Relaxed point defects in Cs2GaAlSe4 (C2/c)

Each is one defect in a periodic cell, named by the atoms that it adds and removes. Nearby atoms may have rearranged, and its site needn't be the most stable one. Unless it was free, the lattice is the bulk crystal's, which may come from another functional.

One interstitial Ga atom (Al8Cs16Ga9Se32, charge +3), relaxed in r2SCAN:
65
Lattice="0 -11.1188 0 -11.1202 0 -0.0118 2.7818 0 -16.708" pbc="T T T"
Ga -3.495 -0.418 -15.813
Se -3.532 -9.115 -15.396
Se -5.96 -0.745 -15.392
Se -0.483 -6.407 -15.303
Se 2.352 -3.72 -15.34
Cs 2.208 -9.029 -15.077
Cs -3.241 -3.966 -15.054
Cs -0.016 -1.007 -15.091
Cs -6.228 -6.366 -15.013
Al 0.896 -5.002 -13.85
Al -4.928 -10.367 -13.77
Ga -1.817 -7.772 -13.826
Ga -7.496 -2.427 -13.771
Se -3.26 -0.832 -13.07
Se -0.419 -9.277 -12.691
Se -3.38 -6.443 -12.638
Se -0.585 -3.594 -12.644
Se -8.748 -0.779 -12.599
Se -6.351 -9.126 -12.477
Se -8.907 -6.423 -12.506
Se -5.958 -3.679 -12.519
Al -1.924 -10.589 -11.443
Ga 0.896 -2.255 -11.316
Ga -4.741 -7.834 -11.227
Al -7.518 -4.984 -11.217
Cs -0.689 -6.305 -10.08
Se -3.38 -9.389 -9.951
Cs -9.05 -9.084 -9.967
Cs -3.356 -3.456 -10.027
Cs -6.241 -0.801 -9.974
Se -0.613 -0.848 -9.991
Se -6.072 -6.351 -9.824
Se -8.883 -3.575 -9.801
Se 0.556 -7.509 -7.001
Se -7.718 -10.349 -6.875
Se -4.952 -1.975 -6.869
Se -2.236 -4.684 -6.792
Cs -7.66 -4.772 -6.666
Cs 0.57 -2.044 -6.678
Cs -2.202 -10.395 -6.615
Cs -4.915 -7.587 -6.641
Ga -9.192 -8.877 -5.535
Al -0.781 -6.146 -5.504
Al -6.318 -0.591 -5.453
Ga -3.615 -3.278 -5.329
Se 0.52 -10.366 -4.25
Se -7.727 -7.462 -4.244
Se -2.263 -7.494 -4.214
Se 0.58 -4.69 -4.201
Se -5.039 -10.231 -4.089
Se -7.856 -1.884 -4.137
Se -4.941 -4.746 -3.928
Se -2.308 -1.945 -3.809
Ga -6.661 -3.499 -2.958
Ga -0.797 -8.863 -2.92
Al -9.225 -6.175 -2.921
Al -3.658 -0.373 -2.673
Cs -7.981 -10.099 -1.969
Cs -4.966 -7.538 -1.733
Cs -2.046 -4.899 -1.68
Cs -10.531 -1.963 -1.744
Se -2.195 -10.161 -1.36
Se -10.538 -7.521 -1.426
Se -7.895 -4.793 -1.4
Se -5.252 -1.572 -0.932

One interstitial Ga atom (Al8Cs16Ga9Se32, charge +1), loosely relaxed in r2SCAN:
65
Lattice="0 -11.1188 0 -11.1202 0 -0.0118 2.7818 0 -16.708" pbc="T T T"
Cs 0.366 -1.611 -15.919
Se -3.574 -8.978 -15.177
Se -0.715 -6.231 -15.22
Se 2.494 -3.928 -15.232
Se -6.299 -0.665 -15.221
Cs 1.91 -8.989 -15.027
Cs -6.131 -6.359 -14.958
Cs -3.509 -3.298 -15.027
Ga -1.768 -10.836 -14.276
Al -5.036 -10.344 -13.758
Al 0.793 -4.93 -13.796
Ga -7.604 -2.203 -13.782
Ga -2.17 -7.499 -13.738
Se -0.719 -3.447 -12.701
Se 2.036 -0.662 -12.668
Se -0.764 -9.04 -12.483
Se -3.557 -0.622 -12.46
Se -6.415 -8.989 -12.437
Se 2.052 -6.352 -12.386
Se -3.545 -6.097 -12.43
Se -6.16 -3.497 -12.395
Ga 0.675 -2.089 -11.305
Al -7.697 -4.844 -11.156
Ga -4.922 -7.606 -11.147
Al -2.193 -10.34 -11.05
Cs -9.107 -9.074 -10.003
Cs -0.695 -6.157 -10.016
Cs -3.42 -3.395 -9.997
Cs -6.393 -0.737 -10.015
Se -9.098 -3.428 -9.771
Se -0.728 -0.678 -9.817
Se -3.531 -8.967 -9.651
Se -6.304 -6.204 -9.707
Se 0.69 -7.618 -6.981
Se -4.859 -2.053 -6.968
Se -7.656 -10.413 -6.923
Se -2.066 -4.828 -6.901
Cs -2.078 -10.401 -6.594
Cs -4.912 -7.615 -6.611
Cs -7.654 -4.834 -6.626
Cs 0.651 -2.079 -6.634
Ga -9.056 -8.986 -5.493
Al -0.659 -6.245 -5.517
Ga -3.49 -3.423 -5.47
Al -6.245 -0.692 -5.525
Se -10.411 -10.475 -4.189
Se -4.905 -10.341 -4.229
Se -7.598 -7.619 -4.167
Se -2.138 -7.58 -4.229
Se -4.854 -4.923 -4.188
Se -10.423 -4.822 -4.189
Se -7.719 -2.055 -4.249
Se -2.043 -2.055 -4.122
Ga -0.66 -8.955 -2.938
Al -9.062 -6.267 -2.87
Ga -6.268 -3.45 -2.941
Al -3.548 -0.659 -2.926
Cs -2.044 -4.939 -1.764
Cs -10.297 -2.159 -1.774
Cs -7.663 -10.391 -1.742
Cs -4.874 -7.645 -1.725
Se -2.152 -10.312 -1.557
Se -7.64 -4.872 -1.471
Se -4.959 -2.005 -1.471
Se -10.426 -7.626 -1.402

One interstitial Ga atom (Al8Cs16Ga9Se32, charge +2, atomic moments summing to 0.7 μB), relaxed in r2SCAN:
65
Lattice="0 -11.1188 0 -11.1202 0 -0.0118 2.7818 0 -16.708" pbc="T T T"
Ga -3.505 -0.544 -15.793
Se -3.561 -9.099 -15.351
Se -0.544 -6.374 -15.27
Se 2.257 -3.645 -15.327
Se -6.119 -0.687 -15.297
Cs 2.144 -9.015 -15.056
Cs -6.261 -6.317 -15.02
Cs -3.277 -3.911 -15.026
Cs -0.16 -0.956 -15.046
Ga -1.913 -7.766 -13.814
Al 0.839 -4.952 -13.828
Ga -7.545 -2.315 -13.79
Al -4.935 -10.35 -13.715
Se -3.401 -0.788 -12.762
Se -0.511 -9.241 -12.626
Se -3.41 -6.369 -12.6
Se -0.639 -3.555 -12.596
Se -8.84 -0.723 -12.568
Se -6.37 -9.049 -12.466
Se -8.954 -6.377 -12.494
Se -6.032 -3.619 -12.528
Al -2.015 -10.524 -11.315
Ga 0.839 -2.197 -11.271
Ga -4.781 -7.754 -11.195
Al -7.563 -4.927 -11.215
Cs -0.697 -6.29 -10.069
Cs -9.052 -9.065 -9.981
Cs -3.392 -3.462 -10.034
Cs -6.233 -0.758 -10.015
Se -0.636 -0.784 -9.9
Se -3.404 -9.218 -9.83
Se -6.133 -6.281 -9.795
Se -8.921 -3.531 -9.775
Se 0.604 -7.546 -6.989
Se -7.698 -10.366 -6.906
Se -2.178 -4.772 -6.863
Se -4.926 -2.01 -6.917
Cs -4.897 -7.603 -6.652
Cs 0.602 -2.071 -6.664
Cs -2.148 -10.407 -6.624
Cs -7.642 -4.784 -6.625
Ga -9.137 -8.91 -5.524
Al -0.746 -6.188 -5.505
Al -6.301 -0.629 -5.487
Ga -3.571 -3.358 -5.41
Se 0.581 -10.402 -4.241
Se -4.97 -10.282 -4.16
Se -7.673 -7.505 -4.23
Se -2.227 -7.535 -4.216
Se 0.618 -4.735 -4.203
Se -7.806 -1.952 -4.192
Se -4.926 -4.797 -4.038
Se -2.165 -1.994 -4.018
Ga -0.763 -8.913 -2.926
Al -9.15 -6.184 -2.912
Ga -6.435 -3.368 -2.872
Al -3.594 -0.534 -2.82
Cs -7.901 -10.168 -1.976
Cs -4.923 -7.581 -1.76
Cs -10.48 -2.02 -1.774
Cs -2.074 -4.866 -1.733
Se -2.173 -10.29 -1.434
Se -10.492 -7.56 -1.443
Se -7.785 -4.794 -1.441
Se -5.057 -1.881 -1.279

One interstitial Al atom (Al9Cs16Ga8Se32, charge +3), loosely relaxed in r2SCAN:
65
Lattice="0 -11.1188 0 -11.1202 0 -0.0118 2.7818 0 -16.708" pbc="T T T"
Al -5.95 -9.065 -15.722
Se -3.534 -9.106 -15.39
Se -6.282 -0.401 -15.394
Se -0.854 -6.037 -15.306
Se 1.843 -3.221 -15.343
Cs 1.542 -8.753 -15.092
Cs -6.585 -5.538 -15.127
Cs -3.463 -3.362 -15.111
Cs -0.767 -0.704 -15.019
Al -4.775 -10.513 -13.762
Ga -2.199 -7.392 -13.824
Al 0.563 -4.677 -13.849
Ga -7.981 -1.954 -13.769
Se -6.386 -8.818 -13.143
Se -3.694 -5.959 -12.71
Se -0.875 -8.938 -12.603
Se 1.979 -6.135 -12.63
Se -6.354 -3.213 -12.577
Se -0.88 -3.369 -12.505
Se -3.532 -0.801 -12.455
Se 1.894 -0.388 -12.528
Ga -5.023 -7.456 -11.448
Al -7.824 -4.664 -11.317
Al -2.266 -10.3 -11.231
Ga 0.578 -1.962 -11.219
Se -3.818 -8.954 -9.966
Cs -9.019 -8.917 -10.024
Se -6.434 -6.152 -9.986
Cs -0.735 -6.208 -10.043
Cs -3.495 -3.523 -9.963
Cs -6.369 -0.716 -9.954
Se -9.137 -3.351 -9.792
Se -0.803 -0.492 -9.822
Se -4.748 -2.196 -7.002
Se -7.556 -10.516 -6.875
Se 0.78 -7.731 -6.874
Se -1.871 -5.034 -6.783
Cs -2.021 -10.47 -6.68
Cs -4.814 -7.7 -6.651
Cs -7.625 -4.982 -6.613
Cs 0.713 -2.189 -6.633
Ga -8.934 -9.094 -5.454
Ga -3.367 -3.562 -5.499
Al -6.106 -0.845 -5.54
Al -0.504 -6.415 -5.328
Se -4.711 -10.518 -4.252
Se -7.579 -2.235 -4.267
Se -4.735 -5.054 -4.22
Se -1.908 -2.185 -4.189
Se -10.237 -10.648 -4.129
Se -7.437 -7.812 -4.087
Se -2 -7.72 -3.973
Se -10.313 -5.133 -3.814
Ga -0.777 -9.457 -3.007
Ga -6.097 -3.575 -2.934
Al -3.421 -0.881 -2.922
Al -8.729 -6.462 -2.658
Cs -7.33 -10.751 -1.951
Cs -10.295 -2.214 -1.755
Cs -4.761 -7.75 -1.731
Cs -2.171 -4.798 -1.686
Se -2.031 -10.673 -1.414
Se -7.383 -4.979 -1.379
Se -4.761 -2.194 -1.43
Se -9.823 -8.077 -0.873

One interstitial Al atom (Al9Cs16Ga8Se32, charge +2, atomic moments summing to 0.5 μB), relaxed in r2SCAN:
65
Lattice="0 -11.1188 0 -11.1202 0 -0.0118 2.7818 0 -16.708" pbc="T T T"
Al -6.137 -9.063 -15.7
Se -3.635 -9.087 -15.378
Se -0.844 -6.082 -15.281
Se 1.89 -3.281 -15.336
Se -6.276 -0.478 -15.325
Cs -6.533 -5.695 -15.09
Cs -3.482 -3.389 -15.077
Cs 1.589 -8.791 -15.041
Cs -0.759 -0.7 -15.028
Ga -2.228 -7.458 -13.821
Al 0.599 -4.718 -13.836
Ga -7.899 -1.976 -13.794
Al -4.791 -10.499 -13.699
Se -6.363 -8.985 -12.75
Se -0.853 -8.968 -12.602
Se 2.013 -6.17 -12.593
Se -3.695 -6.052 -12.642
Se -6.312 -3.278 -12.574
Se -0.84 -3.401 -12.499
Se -3.471 -0.799 -12.462
Se 1.937 -0.442 -12.538
Ga -4.97 -7.573 -11.306
Al -7.761 -4.713 -11.28
Al -2.201 -10.336 -11.19
Ga 0.626 -1.997 -11.216
Cs -9.012 -8.94 -10.04
Cs -0.731 -6.248 -10.046
Cs -3.486 -3.512 -9.978
Cs -6.318 -0.676 -10.02
Se -6.363 -6.154 -9.902
Se -3.632 -8.97 -9.821
Se -9.083 -3.372 -9.784
Se -0.743 -0.542 -9.794
Se -4.777 -2.169 -7.005
Se -7.56 -10.505 -6.918
Se 0.755 -7.704 -6.914
Se -1.955 -5 -6.84
Cs -2 -10.42 -6.627
Cs -4.803 -7.686 -6.647
Cs -7.629 -4.952 -6.642
Cs 0.704 -2.187 -6.639
Ga -8.962 -9.095 -5.491
Ga -3.407 -3.537 -5.5
Al -6.132 -0.811 -5.546
Al -0.563 -6.376 -5.391
Se -7.609 -2.197 -4.273
Se -10.3 -10.618 -4.199
Se -4.739 -10.486 -4.248
Se -7.471 -7.748 -4.174
Se -4.775 -5.028 -4.214
Se -1.941 -2.158 -4.194
Se -1.982 -7.714 -4.016
Se -10.333 -5.003 -4
Ga -6.145 -3.547 -2.936
Al -3.408 -0.814 -2.906
Ga -0.56 -9.231 -2.845
Al -8.855 -6.418 -2.802
Cs -7.399 -10.678 -1.99
Cs -4.775 -7.745 -1.769
Cs -10.327 -2.17 -1.779
Cs -2.112 -4.841 -1.735
Se -2.002 -10.589 -1.43
Se -7.492 -4.974 -1.437
Se -4.784 -2.16 -1.44
Se -10.082 -7.983 -1.235

Se in place of one Cs atom (Al8Cs15Ga8Se33, charge +1), loosely relaxed in r2SCAN:
64
Lattice="0 -11.1188 0 -11.1202 0 -0.0118 2.7818 0 -16.708" pbc="T T T"
Se -3.463 -8.899 -15.373
Se 2.221 -3.461 -15.359
Cs 2.01 -9.095 -15.266
Se -0.603 -6.267 -15.282
Se -6.267 -0.587 -15.293
Cs -3.754 -3.741 -15.156
Cs -0.754 -0.768 -15.043
Al -4.78 -10.326 -14.034
Al 0.787 -4.783 -14.034
Ga -2.046 -7.639 -13.817
Ga -7.616 -2.049 -13.827
Se -6.857 -6.869 -13.71
Se -9.023 -0.581 -12.567
Se -0.587 -9.043 -12.539
Se -6.246 -8.856 -12.545
Se -8.853 -6.234 -12.548
Se -3.361 -6.129 -12.49
Se -0.61 -3.623 -12.527
Se -6.132 -3.38 -12.49
Se -3.611 -0.592 -12.521
Al -2.091 -10.363 -11.258
Ga 0.766 -2.094 -11.266
Ga -4.663 -7.526 -11.104
Al -7.508 -4.702 -11.132
Cs -3.372 -3.373 -10.062
Cs -9.095 -9.105 -9.966
Cs -0.739 -6.307 -9.976
Cs -6.319 -0.735 -9.986
Se -0.728 -0.713 -9.878
Se -6.214 -6.208 -9.766
Se -3.437 -9.051 -9.712
Se -9.026 -3.489 -9.746
Se 0.679 -7.651 -6.988
Se -4.863 -2.071 -7.006
Se -7.632 -10.438 -6.941
Se -2.089 -4.871 -6.945
Cs -2.081 -10.436 -6.589
Cs -4.885 -7.663 -6.609
Cs -7.63 -4.847 -6.592
Cs 0.662 -2.102 -6.629
Ga -9.058 -9.024 -5.508
Al -0.69 -6.276 -5.527
Ga -3.494 -3.447 -5.502
Al -6.224 -0.716 -5.522
Se 0.69 -10.504 -4.213
Se -4.876 -10.392 -4.206
Se -7.606 -7.632 -4.223
Se -2.154 -7.628 -4.234
Se -4.851 -4.931 -4.214
Se 0.679 -4.832 -4.238
Se -7.706 -2.053 -4.242
Se -2.043 -2.079 -4.18
Ga -0.669 -8.995 -2.921
Al -9.084 -6.282 -2.93
Ga -6.262 -3.466 -2.935
Al -3.534 -0.739 -2.893
Cs -7.672 -10.373 -1.779
Cs -4.868 -7.626 -1.796
Cs -2.06 -4.865 -1.778
Cs -10.372 -2.119 -1.803
Se -2.11 -10.451 -1.526
Se -10.427 -7.631 -1.451
Se -7.672 -4.894 -1.546
Se -4.894 -2.103 -1.421

Se in place of one Cs atom (Al8Cs15Ga8Se33, charge -1), loosely relaxed in r2SCAN:
64
Lattice="0 -11.1188 0 -11.1202 0 -0.0118 2.7818 0 -16.708" pbc="T T T"
Se -3.461 -9.065 -15.395
Se 2.073 -3.474 -15.393
Se -0.657 -6.285 -15.325
Se -6.277 -0.675 -15.33
Cs 2.057 -9.046 -14.998
Cs -6.221 -6.254 -15.032
Cs -3.502 -3.473 -15.028
Cs -0.716 -0.754 -15.021
Al -4.85 -10.406 -13.928
Ga -2.05 -7.726 -13.893
Al 0.744 -4.869 -13.923
Ga -7.705 -2.079 -13.892
Se -6.308 -9.008 -12.685
Se -8.97 -6.302 -12.675
Se -0.624 -9.129 -12.593
Se -3.382 -6.204 -12.592
Se -0.739 -3.563 -12.602
Se -6.206 -3.42 -12.575
Se -3.53 -0.742 -12.591
Se 2.021 -0.623 -12.604
Ga -4.748 -7.753 -11.411
Al -7.734 -4.772 -11.38
Al -2.113 -10.454 -11.292
Ga 0.674 -2.119 -11.3
Cs -0.261 -6.596 -10.072
Se -6.117 -6.127 -10.054
Cs -3.4 -3.425 -10.081
Cs -6.616 -0.257 -10.047
Se -0.762 -0.748 -9.856
Se -3.45 -9.057 -9.825
Se -9.033 -3.472 -9.831
Se -7.716 -7.521 -9.012
Se -4.939 -2.112 -6.968
Se -2.102 -4.933 -6.904
Se -7.746 -10.554 -6.796
Se 0.575 -7.764 -6.842
Cs -4.969 -7.752 -6.693
Cs 0.666 -2.108 -6.679
Cs -2.099 -10.415 -6.641
Cs -7.723 -4.868 -6.613
Ga -3.53 -3.487 -5.509
Ga -9.1 -9.073 -5.409
Al -0.735 -6.324 -5.436
Al -6.281 -0.774 -5.448
Se -4.903 -10.437 -4.158
Se -4.884 -4.971 -4.187
Se -2.076 -2.108 -4.173
Se 0.649 -10.541 -4.077
Se -7.638 -7.676 -4.113
Se -2.219 -7.649 -4.121
Se 0.634 -4.865 -4.135
Se -7.735 -2.118 -4.131
Ga -6.262 -3.515 -2.875
Al -3.527 -0.753 -2.858
Ga -0.743 -9.041 -2.839
Al -9.106 -6.307 -2.845
Cs -7.679 -10.447 -1.732
Cs -4.885 -7.681 -1.724
Cs -2.135 -4.867 -1.735
Cs -10.441 -2.132 -1.721
Se -2.144 -10.483 -1.42
Se -10.467 -7.663 -1.374
Se -7.673 -4.928 -1.437
Se -4.87 -2.141 -1.397

Se in place of one Cs atom (Al8Cs15Ga8Se33, charge -3), loosely relaxed in r2SCAN:
64
Lattice="0 -11.1188 0 -11.1202 0 -0.0118 2.7818 0 -16.708" pbc="T T T"
Se -3.461 -9.016 -15.245
Cs -4.149 -3.973 -15.173
Se -0.721 -6.157 -15.129
Se 1.79 -3.132 -15.136
Se -6.28 -0.615 -15.139
Cs 2.453 -8.457 -15.032
Cs -0.784 -0.636 -14.971
Al -4.836 -10.349 -13.77
Ga -2.113 -7.628 -13.746
Al 0.666 -4.707 -13.73
Ga -7.753 -1.997 -13.716
Se -0.636 -9.031 -12.461
Se -3.471 -0.682 -12.454
Se -6.28 -9.018 -12.419
Se -3.465 -6.164 -12.408
Se 2.036 -6.153 -12.413
Se -6.273 -3.383 -12.413
Se -0.807 -3.42 -12.359
Se 2.039 -0.505 -12.36
Al -2.11 -10.36 -11.142
Ga -4.855 -7.614 -11.143
Al -7.683 -4.77 -11.134
Ga 0.698 -2.044 -11.108
Cs -8.986 -8.937 -10.014
Cs -0.692 -6.264 -10.037
Cs -3.493 -3.465 -10.043
Cs -6.252 -0.652 -10.033
Se -3.453 -8.992 -9.652
Se -6.275 -6.18 -9.71
Se -0.722 -0.618 -9.69
Se -9.014 -3.418 -9.629
Se -4.77 -2.048 -7.055
Se -1.879 -4.895 -6.974
Se -7.549 -10.393 -6.942
Se 0.769 -7.657 -6.928
Cs -2.096 -10.474 -6.661
Cs -4.962 -7.73 -6.582
Cs 0.687 -2.274 -6.613
Cs -7.687 -4.997 -6.436
Ga -3.337 -3.463 -5.621
Al -6.178 -0.728 -5.578
Ga -8.987 -9.036 -5.385
Al -0.606 -6.342 -5.431
Se 0.691 -10.724 -4.445
Se -4.668 -4.952 -4.381
Se -2.153 -7.764 -4.303
Se -7.595 -2.106 -4.287
Se -4.85 -10.455 -4.198
Se -1.98 -2.11 -4.202
Se -7.728 -7.635 -3.959
Se 0.664 -4.953 -4.007
Ga -0.725 -9.322 -3.085
Ga -6.047 -3.507 -3.054
Al -3.505 -0.823 -2.895
Al -9.299 -6.231 -2.225
Cs -7.665 -10.499 -1.732
Cs -4.803 -7.719 -1.728
Se -7.197 -4.984 -1.688
Cs -2.006 -4.983 -1.578
Cs -10.283 -2.289 -1.574
Se -2.129 -10.589 -1.53
Se -10.522 -8.24 -1.55
Se -4.82 -2.156 -1.441
Se -9.952 -5.441 -0.029

Se in place of one Cs atom (Al8Cs15Ga8Se33, charge -2, atomic moments summing to 0.6 μB), loosely relaxed in r2SCAN:
64
Lattice="0 -11.1188 0 -11.1202 0 -0.0118 2.7818 0 -16.708" pbc="T T T"
Se -3.461 -9.092 -15.251
Se 1.853 -3.313 -15.172
Se -6.294 -0.67 -15.153
Se -0.716 -6.232 -15.145
Cs -3.942 -3.836 -15.105
Cs 2.339 -8.698 -14.919
Cs -0.748 -0.72 -14.922
Al -4.842 -10.412 -13.769
Ga -2.122 -7.695 -13.756
Al 0.648 -4.797 -13.723
Ga -7.74 -2.089 -13.739
Se -3.49 -6.213 -12.459
Se -6.287 -9.067 -12.438
Se -0.645 -9.077 -12.444
Se 2.022 -6.232 -12.407
Se -6.264 -3.465 -12.44
Se -0.826 -3.477 -12.395
Se -3.494 -0.75 -12.442
Se 2.036 -0.58 -12.416
Ga -4.861 -7.657 -11.162
Al -2.127 -10.416 -11.146
Al -7.696 -4.824 -11.149
Ga 0.688 -2.103 -11.142
Cs -6.293 -0.707 -10.05
Cs -9.013 -8.998 -10.035
Cs -0.721 -6.296 -10.04
Cs -3.511 -3.498 -10.046
Se -3.471 -9.039 -9.663
Se -6.286 -6.228 -9.727
Se -0.724 -0.678 -9.707
Se -9.037 -3.462 -9.648
Se 0.763 -7.628 -6.951
Se -1.944 -4.869 -6.965
Se -4.851 -2.079 -6.992
Se -7.602 -10.423 -6.89
Cs -2.093 -10.445 -6.633
Cs -4.964 -7.707 -6.569
Cs 0.7 -2.173 -6.606
Cs -7.659 -4.929 -6.47
Ga -3.383 -3.453 -5.569
Al -0.608 -6.286 -5.474
Al -6.216 -0.732 -5.503
Ga -9.018 -9.001 -5.411
Se 0.685 -10.616 -4.332
Se -2.142 -7.695 -4.313
Se -4.693 -4.94 -4.287
Se -4.871 -10.421 -4.175
Se -7.636 -2.105 -4.179
Se -2.007 -2.062 -4.195
Se -10.425 -4.868 -4.108
Se -7.725 -7.62 -3.972
Ga -0.728 -9.182 -3.013
Ga -6.042 -3.45 -2.97
Al -3.505 -0.763 -2.876
Al -9.217 -6.21 -2.466
Cs -7.712 -10.41 -1.68
Cs -4.68 -7.806 -1.674
Cs -10.529 -1.928 -1.671
Se -7.018 -5.165 -1.646
Cs -1.968 -4.965 -1.621
Se -2.123 -10.51 -1.497
Se -10.585 -7.964 -1.47
Se -4.799 -2.105 -1.391
Se -9.547 -5.025 -0.335

Se in place of one Cs atom (Al8Cs15Ga8Se33, charge -4, atomic moments summing to 0.5 μB), loosely relaxed in r2SCAN:
64
Lattice="0 -11.1188 0 -11.1202 0 -0.0118 2.7818 0 -16.708" pbc="T T T"
Se -3.481 -9.12 -15.3
Se -0.687 -6.061 -15.166
Se 1.755 -3.136 -15.167
Se -6.228 -0.606 -15.17
Cs -4.172 -4.019 -15.116
Cs 2.488 -8.412 -15.009
Cs -0.779 -0.626 -14.896
Al -4.821 -10.37 -13.81
Ga -2.088 -7.653 -13.838
Al 0.656 -4.671 -13.768
Ga -7.748 -1.998 -13.77
Se -0.639 -9.051 -12.395
Se -6.263 -9.028 -12.44
Se -3.452 -6.198 -12.386
Se 2.021 -6.118 -12.416
Se -6.28 -3.385 -12.364
Se -3.469 -0.677 -12.434
Se -0.803 -3.416 -12.345
Se 2.041 -0.527 -12.322
Al -2.106 -10.374 -11.103
Ga -4.855 -7.622 -11.142
Al -7.687 -4.771 -11.111
Ga 0.694 -2.049 -11.082
Cs -8.981 -8.926 -10.061
Cs -0.699 -6.268 -10.062
Cs -3.511 -3.487 -10.078
Cs -6.265 -0.643 -10.054
Se -6.32 -6.223 -9.683
Se -3.482 -9.014 -9.624
Se -9.027 -3.438 -9.594
Se -0.765 -0.675 -9.63
Se -4.769 -2.045 -7.055
Se -7.557 -10.383 -6.95
Se -1.883 -4.899 -6.987
Se 0.772 -7.655 -6.926
Cs -2.091 -10.462 -6.658
Cs -4.97 -7.72 -6.595
Cs 0.684 -2.263 -6.62
Cs -7.697 -4.998 -6.448
Ga -3.331 -3.46 -5.63
Al -6.18 -0.717 -5.586
Ga -8.983 -9.031 -5.384
Al -0.606 -6.33 -5.438
Se 0.698 -10.719 -4.445
Se -4.661 -4.953 -4.392
Se -2.156 -7.757 -4.324
Se -7.586 -2.111 -4.303
Se -4.851 -10.45 -4.198
Se -1.979 -2.103 -4.21
Se 0.667 -4.941 -4.013
Se -7.722 -7.628 -3.948
Ga -0.739 -9.325 -3.1
Ga -6.026 -3.498 -3.061
Al -3.495 -0.811 -2.897
Al -9.289 -6.224 -2.235
Cs -7.687 -10.497 -1.725
Cs -4.801 -7.699 -1.66
Se -7.195 -4.954 -1.694
Se -10.549 -8.217 -1.575
Cs -1.998 -4.984 -1.574
Se -2.123 -10.58 -1.527
Cs -10.258 -2.277 -1.527
Se -4.808 -2.149 -1.456
Se -9.929 -5.452 -0.027

Se in place of one Ga atom (Al8Cs16Ga7Se33, charge +1), relaxed in r2SCAN:
64
Lattice="0 -11.1188 0 -11.1202 0 -0.0118 2.7818 0 -16.708" pbc="T T T"
Se -3.478 -9.046 -15.323
Se -0.688 -6.244 -15.256
Se 2.086 -3.49 -15.313
Se -6.244 -0.689 -15.263
Cs 2.074 -9.026 -14.979
Cs -6.241 -6.272 -14.981
Cs -3.486 -3.467 -14.994
Cs -0.678 -0.707 -14.98
Al -4.833 -10.413 -13.852
Ga -2.1 -7.674 -13.83
Al 0.724 -4.852 -13.845
Ga -7.657 -2.119 -13.835
Se -6.298 -9.055 -12.557
Se -0.738 -3.485 -12.555
Se -0.638 -9.063 -12.527
Se -9.031 -6.293 -12.544
Se -3.488 -6.196 -12.547
Se -6.198 -3.514 -12.535
Se -3.461 -0.734 -12.544
Se 2.081 -0.638 -12.537
Al -2.101 -10.415 -11.226
Ga -4.851 -7.673 -11.236
Al -7.665 -4.858 -11.229
Ga 0.712 -2.11 -11.229
Cs -0.728 -6.251 -10.163
Cs -6.239 -0.735 -10.167
Cs -9.016 -9.021 -10.114
Cs -3.456 -3.459 -10.095
Se -3.461 -9.046 -9.758
Se -6.268 -6.252 -9.801
Se -9.023 -3.488 -9.762
Se -0.696 -0.679 -9.795
Se -7.503 -10.559 -7.006
Se 0.565 -7.497 -7.032
Se -4.837 -2.097 -6.959
Se -2.097 -4.851 -6.907
Cs -2.137 -10.446 -6.677
Cs -4.844 -7.62 -6.716
Cs -7.595 -4.787 -6.677
Cs 0.649 -2.131 -6.71
Se -9.051 -9.006 -5.55
Al -6.16 -0.773 -5.46
Al -0.74 -6.188 -5.449
Ga -3.481 -3.451 -5.449
Se -4.871 -10.374 -4.17
Se -2.175 -7.606 -4.195
Se -4.864 -4.935 -4.157
Se 0.692 -4.793 -4.172
Se -7.706 -2.045 -4.185
Se 0.646 -10.493 -4.147
Se -7.574 -7.571 -4.132
Se -2.02 -2.057 -4.143
Ga -6.238 -3.436 -2.883
Al -3.499 -0.701 -2.861
Ga -0.738 -8.945 -2.847
Al -9.109 -6.22 -2.837
Cs -7.633 -10.441 -1.671
Cs -2.135 -4.816 -1.666
Cs -4.796 -7.67 -1.619
Cs -10.373 -2.128 -1.629
Se -2.053 -10.449 -1.456
Se -7.624 -4.907 -1.468
Se -10.404 -7.656 -1.409
Se -4.868 -2.058 -1.4

Se in place of one Al atom (Al7Cs16Ga8Se33, charge +1), relaxed in r2SCAN:
64
Lattice="0 -11.1188 0 -11.1202 0 -0.0118 2.7818 0 -16.708" pbc="T T T"
Se -3.484 -9.037 -15.326
Se 2.09 -3.493 -15.322
Se -0.685 -6.245 -15.239
Se -6.251 -0.682 -15.241
Cs -6.242 -6.266 -15.013
Cs -0.681 -0.709 -14.964
Cs 2.051 -9.044 -14.92
Cs -3.462 -3.434 -14.937
Al -4.835 -10.399 -13.845
Ga -2.109 -7.672 -13.825
Al 0.733 -4.849 -13.84
Ga -7.661 -2.124 -13.829
Se -6.303 -9.042 -12.555
Se -0.643 -9.059 -12.523
Se -9.02 -6.294 -12.546
Se -3.486 -6.186 -12.542
Se -6.191 -3.508 -12.531
Se -0.734 -3.493 -12.545
Se -3.471 -0.726 -12.534
Se 2.082 -0.64 -12.529
Al -2.111 -10.404 -11.225
Ga -4.844 -7.669 -11.238
Al -7.664 -4.849 -11.232
Ga 0.721 -2.121 -11.227
Cs -9.015 -9.015 -10.104
Cs -0.698 -6.266 -10.119
Cs -3.451 -3.457 -10.087
Cs -6.261 -0.705 -10.117
Se -6.262 -6.242 -9.814
Se -0.699 -0.683 -9.817
Se -3.461 -9.037 -9.748
Se -9.017 -3.49 -9.749
Se 0.717 -7.608 -6.951
Se -4.87 -2.063 -6.986
Se -7.598 -10.363 -6.911
Se -2.006 -4.83 -6.896
Cs -2.115 -10.451 -6.689
Cs -4.839 -7.616 -6.739
Cs -7.606 -4.822 -6.663
Cs 0.713 -2.048 -6.74
Ga -9.118 -9.066 -5.521
Al -0.721 -6.326 -5.516
Ga -3.487 -3.431 -5.499
Al -6.22 -0.692 -5.511
Se 0.675 -10.54 -4.202
Se -4.868 -10.358 -4.201
Se -7.609 -7.684 -4.154
Se -2.195 -7.638 -4.223
Se -4.848 -4.917 -4.202
Se 0.637 -4.824 -4.174
Se -2.014 -2.064 -4.188
Se -7.694 -2.04 -4.221
Ga -0.796 -9.115 -2.958
Ga -6.146 -3.347 -2.938
Al -3.497 -0.703 -2.893
Se -9.088 -6.297 -2.767
Cs -7.614 -10.491 -1.667
Cs -2.177 -4.806 -1.667
Cs -4.809 -7.67 -1.638
Cs -10.428 -2.057 -1.645
Se -2.125 -10.467 -1.458
Se -10.627 -7.838 -1.368
Se -7.458 -4.683 -1.406
Se -4.822 -2.025 -1.4
